Relaxed structures: amorphous Pr0.8Al0.2O1.5 on GaN

The learned potential PET-MAD made the insulator by melting and quenching. DFT then relaxed each cell, the stacks only partly.

A periodic stack with two interfaces, and hydrogen caps where the channel is cut (Al8Ga120H18N120O69Pr32), relaxed in r2SCAN:
367
Lattice="9.5674 5.5237 0 -9.5674 5.5237 0 0 0 46.999" pbc="T T T"
Ga -1.549 2.801 -0.005
Ga 3.223 5.513 0.06
Ga -4.697 8.322 0.081
Ga 6.435 5.567 0.235
N 0.047 1.881 0.647
N -7.948 4.619 0.578
N -4.746 4.615 0.558
N -1.559 4.644 0.616
N 1.602 4.629 0.613
N -6.308 7.359 0.6
N -3.104 7.406 0.624
N 0.031 7.392 0.616
N 3.233 7.38 0.604
N -3.148 1.908 0.681
N 4.815 4.619 0.73
N 8.043 4.648 0.702
Ga -4.78 4.606 2.542
Ga 0.003 1.845 2.584
Ga -3.186 1.866 2.612
Ga -7.97 4.606 2.552
Ga -1.588 4.611 2.566
Ga 1.586 4.607 2.572
Ga 4.78 4.602 2.647
Ga -6.372 7.358 2.569
Ga -3.17 7.368 2.578
Ga 0.004 7.366 2.563
Ga 3.195 7.373 2.57
Ga -1.574 10.123 2.62
N 0 0 3.237
N -4.784 2.762 3.237
N -1.595 2.762 3.237
N 1.595 2.762 3.237
N 4.784 2.762 3.237
N -6.378 5.524 3.237
N -3.189 5.524 3.237
N 0 5.524 3.237
N 3.189 5.524 3.237
N 6.378 5.524 3.237
N -1.595 8.286 3.237
N 1.595 8.286 3.237
Ga 0 0 5.194
Ga -4.784 2.762 5.194
Ga -1.595 2.762 5.194
Ga 1.595 2.762 5.194
Ga 4.784 2.762 5.194
Ga -6.378 5.524 5.194
Ga -3.189 5.524 5.194
Ga 0 5.524 5.194
Ga 3.189 5.524 5.194
Ga 6.378 5.524 5.194
Ga -1.595 8.286 5.194
Ga 1.595 8.286 5.194
N -3.189 1.841 5.835
N 0 1.841 5.835
N 3.189 1.841 5.835
N -7.973 4.603 5.835
N -4.784 4.603 5.835
N -1.595 4.603 5.835
N 1.595 4.603 5.835
N 4.784 4.603 5.835
N 7.973 4.603 5.835
N -3.189 7.365 5.835
N 0 7.365 5.835
N 3.189 7.365 5.835
Ga -3.189 1.841 7.792
Ga 0 1.841 7.792
Ga 3.189 1.841 7.792
Ga -7.973 4.603 7.792
Ga -4.784 4.603 7.792
Ga -1.595 4.603 7.792
Ga 1.595 4.603 7.792
Ga 4.784 4.603 7.792
Ga 7.973 4.603 7.792
Ga -3.189 7.365 7.792
Ga 0 7.365 7.792
Ga 3.189 7.365 7.792
N 0 0 8.432
N -4.784 2.762 8.432
N -1.595 2.762 8.432
N 1.595 2.762 8.432
N 4.784 2.762 8.432
N -6.378 5.524 8.432
N -3.189 5.524 8.432
N 0 5.524 8.432
N 3.189 5.524 8.432
N 6.378 5.524 8.432
N -1.595 8.286 8.432
N 1.595 8.286 8.432
Ga 0 0 10.389
Ga -4.784 2.762 10.389
Ga -1.595 2.762 10.389
Ga 1.595 2.762 10.389
Ga 4.784 2.762 10.389
Ga -6.378 5.524 10.389
Ga -3.189 5.524 10.389
Ga 0 5.524 10.389
Ga 3.189 5.524 10.389
Ga 6.378 5.524 10.389
Ga -1.595 8.286 10.389
Ga 1.595 8.286 10.389
N -3.189 1.841 11.029
N 0 1.841 11.029
N 3.189 1.841 11.029
N -7.973 4.603 11.029
N -4.784 4.603 11.029
N -1.595 4.603 11.029
N 1.595 4.603 11.029
N 4.784 4.603 11.029
N 7.973 4.603 11.029
N -3.189 7.365 11.029
N 0 7.365 11.029
N 3.189 7.365 11.029
H -3.189 1.841 12.049
H 0 1.841 12.049
H 3.189 1.841 12.049
H -7.973 4.603 12.049
H -1.595 4.603 12.049
H 4.784 4.603 12.049
H -3.189 7.365 12.049
H 0 7.365 12.049
H 3.189 7.365 12.049
H -3.189 1.841 16.009
H 0 1.841 16.009
H 3.189 1.841 16.009
H -7.973 4.603 16.009
H -1.595 4.603 16.009
H 4.784 4.603 16.009
H -3.189 7.365 16.009
H 0 7.365 16.009
H 3.189 7.365 16.009
N -3.189 1.841 17.029
N 0 1.841 17.029
N 3.189 1.841 17.029
N -7.973 4.603 17.029
N -4.784 4.603 17.029
N -1.595 4.603 17.029
N 1.595 4.603 17.029
N 4.784 4.603 17.029
N 7.973 4.603 17.029
N -3.189 7.365 17.029
N 0 7.365 17.029
N 3.189 7.365 17.029
Ga 0 0 17.669
Ga -4.784 2.762 17.669
Ga -1.595 2.762 17.669
Ga 1.595 2.762 17.669
Ga 4.784 2.762 17.669
Ga -6.378 5.524 17.669
Ga -3.189 5.524 17.669
Ga 0 5.524 17.669
Ga 3.189 5.524 17.669
Ga 6.378 5.524 17.669
Ga -1.595 8.286 17.669
Ga 1.595 8.286 17.669
N 0 0 19.626
N -4.784 2.762 19.626
N -1.595 2.762 19.626
N 1.595 2.762 19.626
N 4.784 2.762 19.626
N -6.378 5.524 19.626
N -3.189 5.524 19.626
N 0 5.524 19.626
N 3.189 5.524 19.626
N 6.378 5.524 19.626
N -1.595 8.286 19.626
N 1.595 8.286 19.626
Ga -3.189 1.841 20.266
Ga 0 1.841 20.266
Ga 3.189 1.841 20.266
Ga -7.973 4.603 20.266
Ga -4.784 4.603 20.266
Ga -1.595 4.603 20.266
Ga 1.595 4.603 20.266
Ga 4.784 4.603 20.266
Ga 7.973 4.603 20.266
Ga -3.189 7.365 20.266
Ga 0 7.365 20.266
Ga 3.189 7.365 20.266
N -3.189 1.841 22.223
N 0 1.841 22.223
N 3.189 1.841 22.223
N -7.973 4.603 22.223
N -4.784 4.603 22.223
N -1.595 4.603 22.223
N 1.595 4.603 22.223
N 4.784 4.603 22.223
N 7.973 4.603 22.223
N -3.189 7.365 22.223
N 0 7.365 22.223
N 3.189 7.365 22.223
Ga 0 0 22.863
Ga -4.784 2.762 22.863
Ga -1.595 2.762 22.863
Ga 1.595 2.762 22.863
Ga 4.784 2.762 22.863
Ga -6.378 5.524 22.863
Ga -3.189 5.524 22.863
Ga 0 5.524 22.863
Ga 3.189 5.524 22.863
Ga 6.378 5.524 22.863
Ga -1.595 8.286 22.863
Ga 1.595 8.286 22.863
N 0 0 24.82
N -4.784 2.762 24.82
N -1.595 2.762 24.82
N 1.595 2.762 24.82
N 4.784 2.762 24.82
N -6.378 5.524 24.82
N -3.189 5.524 24.82
N 0 5.524 24.82
N 3.189 5.524 24.82
N 6.378 5.524 24.82
N -1.595 8.286 24.82
N 1.595 8.286 24.82
Ga -0.01 1.831 25.436
Ga 1.595 4.612 25.417
Ga -6.369 7.358 25.437
Ga -0.005 7.379 25.447
Ga -4.795 4.601 25.5
Ga -1.612 4.593 25.458
Ga 4.788 4.593 25.493
Ga 7.96 4.599 25.489
Ga -3.192 7.358 25.497
Ga 3.182 7.367 25.47
Ga 6.367 7.363 25.513
Ga 1.588 10.123 25.454
N 1.562 4.622 27.344
N -0.027 1.792 27.368
N -1.657 4.559 27.411
N -6.397 7.332 27.362
N 3.134 7.348 27.435
N -0.044 7.378 27.393
N 1.534 10.081 27.388
N -4.87 4.586 27.491
N 4.766 4.557 27.47
N 7.905 4.577 27.456
N -3.219 7.314 27.461
N 6.316 7.364 27.517
Ga 1.577 2.739 27.86
Ga -0.074 5.529 27.897
Ga 3.178 5.502 28.017
Ga -0.051 11.009 28.039
Ga -1.576 2.724 28.086
Ga -6.501 5.529 28.058
Ga -3.244 5.467 28.125
Ga -4.83 8.211 28.128
Ga -1.636 8.251 28.108
Ga 1.532 8.262 28.063
Ga 4.682 8.273 28.136
Ga 6.333 5.5 28.166
O 1.593 3.022 29.657
O 0.004 5.523 29.752
O -1.37 2.515 29.903
O 2.984 5.448 29.887
O -6.901 5.592 29.885
O -4.955 7.969 29.939
O 0 10.859 29.882
O -3.27 5.268 29.979
O 6.303 5.507 30.043
O -1.555 8.114 29.955
O 4.419 8.155 30.036
O 1.576 8.403 29.968
Al 1.435 4.676 30.181
Al 1.442 10.076 30.725
Al 2.957 7.931 31.021
Pr -3.161 2.135 31.191
Pr 0.514 1.885 31.314
Pr -1.63 6.209 31.275
Pr -5.123 5.944 31.375
Pr -1.872 9.808 31.426
Pr 4.137 3.924 31.56
O 1.352 4.265 31.874
O -6.786 3.959 31.954
O -3.354 8.071 32.26
O 0.371 10.538 32.262
O 3.024 1.948 32.444
O 2.788 6.795 32.38
O -1.318 2.456 32.692
O 6.015 5.88 32.85
Al 1.683 5.558 33.009
O -3.202 5.279 33.115
O 0.045 6.209 33.269
O 2.818 4.622 34.045
Pr 1.258 9.112 33.975
Pr 7.916 6.332 34.355
O -1.568 9.368 34.362
Pr -0.842 4.278 34.479
Pr -3.023 7.305 34.452
Pr 4.332 6.374 34.614
Pr 2.459 2.109 34.725
O 0.102 2.212 35.11
O 3.262 8.37 35.118
Pr -4.41 4.291 35.446
O -7.963 5.316 35.432
O -5.011 6.731 35.432
O -3.246 2.138 35.517
O -2.294 5.426 35.872
O 0.631 4.971 36.133
O 0.158 8.317 36.142
Al -1.308 9.273 36.128
O 8.149 5.409 36.642
O 4.478 5.542 36.752
O -2.533 8.295 37.005
O 2.421 2.414 37.146
Pr 0.383 1.276 37.321
Pr 2.089 9.028 37.292
Pr -0.663 6.334 37.411
O -5.297 4.51 37.562
Pr 2.426 4.852 37.674
Pr 6.307 6.438 37.906
Pr -5.28 6.81 37.906
O 1.894 7.068 38.456
O -8.3 5.145 38.806
Al -2.5 8.478 38.83
O -1.004 1.7 39.142
O -0.043 4.916 39.147
O -0.82 8.139 39.195
O 6.681 4.561 39.429
O 3.272 3.723 39.532
O -3.485 7.176 39.457
O 5.264 7.205 39.774
O -5.874 6.205 40.27
Pr -0.498 10.336 40.347
Pr -5.743 3.384 40.414
Pr -1.642 3.674 40.487
Pr 1.871 2.067 40.565
Pr 0.643 6.734 40.665
O -3.729 4.575 40.759
Pr 4.529 5.181 40.853
Al -4.187 6.285 40.857
O 2.891 6.759 41.405
O 0.378 0.642 42.008
O -0.575 5.329 42.048
O 0.097 8.671 41.978
O 2.291 3.15 42.384
O -2.002 2.849 42.549
O -3.922 6.754 42.502
O -5.985 3.763 42.612
O 5.265 5.235 43.017
Pr -3.809 4.189 43.602
Pr 0.228 3.753 43.816
Pr -1.613 6.995 43.769
Pr 3.209 7.154 43.802
Pr 1.25 10.015 43.755
Pr 7.741 6.441 43.869
Pr -5.96 7.431 43.926
Al 5.059 4.738 44.698
O -6.402 5.487 45.007
O -0.054 5.636 45.044
O 4.907 8.172 45.044
O -0.033 0.227 45.122
O -1.524 2.806 45.149
O -3.089 5.728 45.101
O 1.714 8.209 45.099
O -1.304 8.646 45.129
O 1.81 2.773 45.162
O 5.047 3.062 45.203
O 3.499 5.368 45.217
O 6.375 5.564 45.419
Ga -4.726 2.755 46.918
Ga -6.351 5.512 46.883
Ga -3.137 5.571 46.949
Ga 0.017 5.575 46.913
Ga -1.52 8.387 46.931
Ga 0.021 0.059 46.968
Ga 1.649 2.771 46.978
Ga 1.619 8.284 46.952

A periodic stack with two interfaces, and hydrogen caps where the channel is cut (Al8Ga120H18N120O69Pr32), relaxed in r2SCAN:
367
Lattice="9.5674 5.5237 0 -9.5674 5.5237 0 0 0 47.1605" pbc="T T T"
Ga 0.014 0.085 0.001
Ga 6.451 5.467 -0.003
Ga -1.564 8.204 0.058
Ga 4.805 2.813 0.303
Ga -6.381 5.519 0.307
N -3.176 1.837 0.54
N -1.675 4.684 0.501
N -0.016 1.917 0.649
N 3.189 1.865 0.614
N -4.795 4.562 0.586
N 3.17 7.384 0.584
N 1.627 4.607 0.658
N 4.789 4.645 0.671
N -7.99 4.656 0.68
N -3.218 7.377 0.708
N 0.053 7.353 0.698
N -1.517 10.092 0.65
Ga -3.183 1.849 2.525
Ga -1.605 4.613 2.505
Ga 3.186 7.37 2.538
Ga -0.011 1.856 2.576
Ga 3.173 1.855 2.646
Ga -4.76 4.58 2.583
Ga 1.598 4.611 2.58
Ga 4.781 4.633 2.624
Ga -3.176 7.354 2.64
Ga 0.016 7.358 2.602
Ga -1.582 10.122 2.586
Ga 1.571 10.119 2.627
N 0 0 3.237
N -4.784 2.762 3.237
N -1.595 2.762 3.237
N 1.595 2.762 3.237
N 4.784 2.762 3.237
N -6.378 5.524 3.237
N -3.189 5.524 3.237
N 0 5.524 3.237
N 3.189 5.524 3.237
N 6.378 5.524 3.237
N -1.595 8.286 3.237
N 1.595 8.286 3.237
Ga 0 0 5.194
Ga -4.784 2.762 5.194
Ga -1.595 2.762 5.194
Ga 1.595 2.762 5.194
Ga 4.784 2.762 5.194
Ga -6.378 5.524 5.194
Ga -3.189 5.524 5.194
Ga 0 5.524 5.194
Ga 3.189 5.524 5.194
Ga 6.378 5.524 5.194
Ga -1.595 8.286 5.194
Ga 1.595 8.286 5.194
N -3.189 1.841 5.835
N 0 1.841 5.835
N 3.189 1.841 5.835
N -7.973 4.603 5.835
N -4.784 4.603 5.835
N -1.595 4.603 5.835
N 1.595 4.603 5.835
N 4.784 4.603 5.835
N 7.973 4.603 5.835
N -3.189 7.365 5.835
N 0 7.365 5.835
N 3.189 7.365 5.835
Ga -3.189 1.841 7.792
Ga 0 1.841 7.792
Ga 3.189 1.841 7.792
Ga -7.973 4.603 7.792
Ga -4.784 4.603 7.792
Ga -1.595 4.603 7.792
Ga 1.595 4.603 7.792
Ga 4.784 4.603 7.792
Ga 7.973 4.603 7.792
Ga -3.189 7.365 7.792
Ga 0 7.365 7.792
Ga 3.189 7.365 7.792
N 0 0 8.432
N -4.784 2.762 8.432
N -1.595 2.762 8.432
N 1.595 2.762 8.432
N 4.784 2.762 8.432
N -6.378 5.524 8.432
N -3.189 5.524 8.432
N 0 5.524 8.432
N 3.189 5.524 8.432
N 6.378 5.524 8.432
N -1.595 8.286 8.432
N 1.595 8.286 8.432
Ga 0 0 10.389
Ga -4.784 2.762 10.389
Ga -1.595 2.762 10.389
Ga 1.595 2.762 10.389
Ga 4.784 2.762 10.389
Ga -6.378 5.524 10.389
Ga -3.189 5.524 10.389
Ga 0 5.524 10.389
Ga 3.189 5.524 10.389
Ga 6.378 5.524 10.389
Ga -1.595 8.286 10.389
Ga 1.595 8.286 10.389
N -3.189 1.841 11.029
N 0 1.841 11.029
N 3.189 1.841 11.029
N -7.973 4.603 11.029
N -4.784 4.603 11.029
N -1.595 4.603 11.029
N 1.595 4.603 11.029
N 4.784 4.603 11.029
N 7.973 4.603 11.029
N -3.189 7.365 11.029
N 0 7.365 11.029
N 3.189 7.365 11.029
H -3.189 1.841 12.049
H 0 1.841 12.049
H 3.189 1.841 12.049
H -7.973 4.603 12.049
H -1.595 4.603 12.049
H 4.784 4.603 12.049
H -3.189 7.365 12.049
H 0 7.365 12.049
H 3.189 7.365 12.049
H -3.189 1.841 16.009
H 0 1.841 16.009
H 3.189 1.841 16.009
H -7.973 4.603 16.009
H -1.595 4.603 16.009
H 4.784 4.603 16.009
H -3.189 7.365 16.009
H 0 7.365 16.009
H 3.189 7.365 16.009
N -3.189 1.841 17.029
N 0 1.841 17.029
N 3.189 1.841 17.029
N -7.973 4.603 17.029
N -4.784 4.603 17.029
N -1.595 4.603 17.029
N 1.595 4.603 17.029
N 4.784 4.603 17.029
N 7.973 4.603 17.029
N -3.189 7.365 17.029
N 0 7.365 17.029
N 3.189 7.365 17.029
Ga 0 0 17.669
Ga -4.784 2.762 17.669
Ga -1.595 2.762 17.669
Ga 1.595 2.762 17.669
Ga 4.784 2.762 17.669
Ga -6.378 5.524 17.669
Ga -3.189 5.524 17.669
Ga 0 5.524 17.669
Ga 3.189 5.524 17.669
Ga 6.378 5.524 17.669
Ga -1.595 8.286 17.669
Ga 1.595 8.286 17.669
N 0 0 19.626
N -4.784 2.762 19.626
N -1.595 2.762 19.626
N 1.595 2.762 19.626
N 4.784 2.762 19.626
N -6.378 5.524 19.626
N -3.189 5.524 19.626
N 0 5.524 19.626
N 3.189 5.524 19.626
N 6.378 5.524 19.626
N -1.595 8.286 19.626
N 1.595 8.286 19.626
Ga -3.189 1.841 20.266
Ga 0 1.841 20.266
Ga 3.189 1.841 20.266
Ga -7.973 4.603 20.266
Ga -4.784 4.603 20.266
Ga -1.595 4.603 20.266
Ga 1.595 4.603 20.266
Ga 4.784 4.603 20.266
Ga 7.973 4.603 20.266
Ga -3.189 7.365 20.266
Ga 0 7.365 20.266
Ga 3.189 7.365 20.266
N -3.189 1.841 22.223
N 0 1.841 22.223
N 3.189 1.841 22.223
N -7.973 4.603 22.223
N -4.784 4.603 22.223
N -1.595 4.603 22.223
N 1.595 4.603 22.223
N 4.784 4.603 22.223
N 7.973 4.603 22.223
N -3.189 7.365 22.223
N 0 7.365 22.223
N 3.189 7.365 22.223
Ga 0 0 22.863
Ga -4.784 2.762 22.863
Ga -1.595 2.762 22.863
Ga 1.595 2.762 22.863
Ga 4.784 2.762 22.863
Ga -6.378 5.524 22.863
Ga -3.189 5.524 22.863
Ga 0 5.524 22.863
Ga 3.189 5.524 22.863
Ga 6.378 5.524 22.863
Ga -1.595 8.286 22.863
Ga 1.595 8.286 22.863
N 0 0 24.82
N -4.784 2.762 24.82
N -1.595 2.762 24.82
N 1.595 2.762 24.82
N 4.784 2.762 24.82
N -6.378 5.524 24.82
N -3.189 5.524 24.82
N 0 5.524 24.82
N 3.189 5.524 24.82
N 6.378 5.524 24.82
N -1.595 8.286 24.82
N 1.595 8.286 24.82
Ga -1.591 4.606 25.43
Ga 6.372 7.361 25.433
Ga 0.014 1.843 25.482
Ga 3.185 1.846 25.52
Ga -4.788 4.603 25.463
Ga 1.586 4.597 25.493
Ga 4.795 4.583 25.485
Ga 7.972 4.609 25.463
Ga -3.2 7.373 25.472
Ga 0.008 7.37 25.467
Ga 3.184 7.361 25.485
Ga 1.599 10.12 25.486
N 6.36 7.352 27.348
N 0.023 1.848 27.436
N 4.828 4.516 27.439
N -4.785 4.599 27.418
N -1.588 4.601 27.365
N 7.971 4.613 27.409
N -3.207 7.354 27.425
N 0.011 7.378 27.406
N 1.607 10.097 27.437
N 3.159 1.834 27.506
N 1.561 4.601 27.461
N 3.191 7.329 27.45
Ga -1.608 2.756 27.943
Ga -3.165 5.495 27.96
Ga -0.038 5.548 28.038
Ga 3.231 5.461 28.035
Ga 6.381 5.527 28.042
Ga -1.597 8.302 27.999
Ga 4.785 8.272 28.02
Ga -6.402 5.493 28.114
Ga 1.601 8.262 28.148
Ga 0.009 11.037 28.051
Ga 1.585 2.777 28.21
Ga -4.802 8.209 28.217
O -1.831 2.74 29.753
O 3.331 4.98 29.778
O -1.586 8.193 29.838
O -4.632 2.734 29.877
O -6.131 5.367 29.95
O -3.051 5.631 29.88
O -0.321 5.68 29.904
O 6.313 5.784 29.879
O 0.023 11.028 29.866
O 1.635 8.254 29.99
O 1.445 2.871 30.093
O -4.797 7.789 30.125
Al -3.208 1.922 30.468
Al -1.691 6.593 30.52
Al -4.609 6.009 30.562
Pr -0.278 1.837 31.219
Pr 1.565 5.066 31.159
Pr -0.094 9.312 31.345
Pr 4.959 4.534 31.4
Pr 3.351 8.752 31.501
O 3.605 6.499 32.07
O -2.722 1.98 32.181
O -4.806 5.325 32.217
O -1.793 6.902 32.272
Pr -6.544 7.19 32.306
O 7.349 4.307 32.382
O -8.692 5.938 32.736
O -0.027 3.722 32.774
O 2.887 3.961 32.781
O 1.414 8.261 32.941
O -4.391 8.143 32.968
Al -2.664 8.255 33.115
Pr -2.195 4.228 33.264
Pr 2.709 6.353 34.119
Pr 7.178 5.914 34.265
O -6.622 6.979 34.591
O -2.559 8.848 34.787
Pr 0.684 2.439 34.87
O -1.792 2.652 34.918
O 4.892 5.739 34.868
O 3.599 8.456 34.889
Pr 1.316 9.669 34.881
Pr 4.364 3.388 35.206
O -2.461 5.422 35.248
Pr -4.954 5.294 35.43
O 9.221 5.716 35.471
O 2.118 4.295 35.679
O 0.456 8.001 36.215
Pr -1.853 7.398 36.418
O -6.947 5.025 36.673
O -4.321 7.161 36.717
Pr 4.62 7.37 36.796
O -4.153 3.879 37.103
O 0.141 2.534 37.266
Pr -1.889 3.857 37.267
O 4.432 4.218 37.627
O 6.608 6.243 37.576
Pr 9.042 5.814 37.818
Pr 1.894 3.942 38.034
O -0.894 5.834 38.111
Al 6.046 4.694 38.234
O -2.057 9.186 38.175
Al -6.76 4.393 38.268
Pr 0.912 7.555 38.507
O 3.212 8.187 38.491
Pr -4.889 7.47 38.952
O 1.158 10.005 38.971
O -5.893 5.363 39.424
O 1.997 5.693 39.449
O 2.52 2.401 39.686
O -2.302 3.616 39.689
O 5.694 4.499 39.971
O -0.659 0.568 40.268
O -0.156 7.676 40.533
Pr -1.476 5.682 40.602
O -3.637 6.619 40.665
Pr -4.418 4.122 40.81
Pr 3.862 5.715 40.839
Pr -7.869 6.047 40.86
Pr -1.748 9.501 40.917
Pr -1.783 2.07 41.69
O 5.24 7.445 41.736
Al 0.767 7.426 42.043
O -2.58 4.442 42.325
O -5.993 5.373 42.376
O 0.021 5.882 42.536
O 2.459 6.985 42.463
O 0.684 9.134 42.565
O 4.04 4.142 42.67
O 7.343 5.476 42.688
O -2.313 7.905 42.766
O 0.317 2.197 42.868
Pr -4.48 7.36 42.918
Pr 2.932 8.981 43.747
Pr 1.799 4.604 43.781
Pr 5.255 6.036 43.956
Pr -1.701 5.597 44.222
Pr -0.991 9.528 44.282
Al 0.095 1.976 44.609
O 4.646 8.089 45.146
O -1.345 2.884 45.172
O -3.871 5.994 45.221
O 0.019 0.365 45.333
O 1.584 2.706 45.285
O 3.38 5.347 45.287
O 0.304 5.404 45.346
O 6.574 4.996 45.415
O 1.392 8.796 45.362
O -1.564 7.702 45.494
Ga -1.602 2.819 47.006
Ga -3.339 5.637 46.984
Ga 4.765 8.227 46.975
Ga 1.573 2.816 47.12
Ga 0.045 5.548 47.13
Ga 3.182 5.54 47.083
Ga 1.56 8.321 47.099
